Relaxed surfaces of CsOs16Si14Sb2 (P4/mmm)

Miller indices refer to the conventional cell with roughly a = 4.1 Å, c = 29.0 Å. A slab's termination, or an adsorbate's site, needn't be the most stable one. Unless it was free, the lattice is the bulk crystal's, which may come from another functional.

A (114) slab (4 Cs, 64 Os, 8 Sb and 56 Si atoms), relaxed in r2SCAN with the first 50 atoms held:
132
Lattice="5.8652 0 0 0 31.2764 0 0 0 27.253" pbc="T T F"
Os 1.466 29.885 11.71
Os 4.399 29.885 11.71
Si 2.933 18.551 11.87
Si 0 18.687 11.925
Si 0 3.267 12.013
Si 2.933 3.283 12.019
Os 1.466 23.356 12.232
Os 4.399 23.356 12.232
Os 1.466 7.8 12.265
Os 4.399 7.8 12.265
Cs 0 12.339 12.52
Si 0 27.977 12.52
Si 2.933 27.977 12.52
Os 1.466 1.321 12.807
Os 4.399 1.321 12.807
Os 1.466 16.877 12.774
Os 4.399 16.877 12.774
Si 0 21.41 13.026
Si 2.933 21.394 13.02
Si 0 5.99 13.114
Si 2.933 6.126 13.17
Os 1.466 26.068 13.329
Os 4.399 26.068 13.329
Sb 2.933 14.677 13.466
Si 0 30.714 13.627
Si 2.933 30.711 13.626
Os 1.466 4.024 13.901
Os 4.399 4.024 13.901
Os 1.466 19.553 13.857
Os 4.399 19.553 13.857
Si 0 24.142 14.132
Si 2.933 24.139 14.13
Sb 0 8.9 14.292
Os 1.466 28.785 14.428
Os 4.399 28.785 14.428
Si 0 17.451 14.588
Si 2.933 17.587 14.643
Si 0 2.184 14.738
Si 2.933 2.167 14.732
Os 1.466 6.7 14.983
Os 4.399 6.7 14.983
Os 1.466 22.256 14.95
Os 4.399 22.256 14.95
Cs 2.933 11.239 15.238
Si 0 26.877 15.238
Si 2.933 26.877 15.238
Os 1.466 0.221 15.526
Os 4.399 0.221 15.526
Os 1.466 15.778 15.493
Os 4.399 15.778 15.493
Si 0 1.445 8.397
Os 1.403 21.675 8.605
Os 4.462 21.675 8.605
Os 1.385 6.25 8.727
Os 4.48 6.25 8.727
Sb 0 10.624 8.836
Si 0 26.136 8.806
Si 2.933 26.159 8.825
Si 2.933 19.861 9.003
Cs 2.933 13.596 9.142
Os 1.525 31.004 9.114
Os 4.341 31.004 9.114
Si 2.933 4.385 9.235
Si 0 19.74 9.188
Si 0 4.373 9.349
Os 1.701 8.78 9.47
Os 4.164 8.78 9.47
Os 1.468 24.386 9.577
Os 4.398 24.386 9.577
Si 0 29.222 9.736
Si 2.933 29.097 9.781
Os 1.549 18.064 10.018
Os 4.317 18.064 10.018
Os 1.461 2.519 10.101
Os 4.404 2.519 10.101
Si 2.933 22.466 10.288
Si 0 22.475 10.357
Si 2.933 6.879 10.49
Si 0 7.256 10.451
Os 1.454 27.232 10.512
Os 4.411 27.232 10.512
Sb 0 15.904 10.618
Si 0 0.53 10.872
Si 2.933 0.586 10.851
Os 1.468 20.628 11.215
Os 4.398 20.628 11.215
Os 1.479 5.104 11.291
Os 4.387 5.104 11.291
Si 0 25.236 11.364
Si 2.933 25.252 11.364
Sb 2.933 9.967 11.646
Si 2.933 4.857 15.829
Si 0 4.96 15.804
Si 0 20.304 15.791
Si 2.933 20.36 15.783
Os 1.462 24.973 15.959
Os 4.403 24.973 15.959
Sb 0 13.561 16.066
Si 0 29.526 16.392
Si 2.933 29.6 16.37
Os 1.478 2.844 16.719
Os 4.388 2.844 16.719
Os 1.482 18.405 16.67
Os 4.384 18.405 16.67
Si 0 23.101 16.863
Si 2.933 23.099 16.864
Sb 2.933 7.874 17.032
Os 1.48 27.586 17.144
Os 4.385 27.586 17.144
Si 2.933 16.264 17.314
Si 0 16.592 17.347
Si 2.933 0.898 17.502
Si 0 1.016 17.468
Os 1.454 5.642 17.594
Os 4.411 5.642 17.594
Os 1.462 21.21 17.597
Os 4.404 21.21 17.597
Si 2.933 25.729 17.955
Si 0 25.767 17.999
Os 1.255 14.641 18.12
Os 4.61 14.641 18.12
Os 1.406 30.383 18.124
Os 4.459 30.383 18.124
Si 2.933 19.453 18.341
Si 0 3.943 18.424
Si 2.933 4.017 18.379
Si 0 19.441 18.363
Os 1.467 23.917 18.573
Os 4.398 23.917 18.573
Cs 0 10.156 18.703
Si 2.933 28.679 18.855
Sb 2.933 12.95 19.126
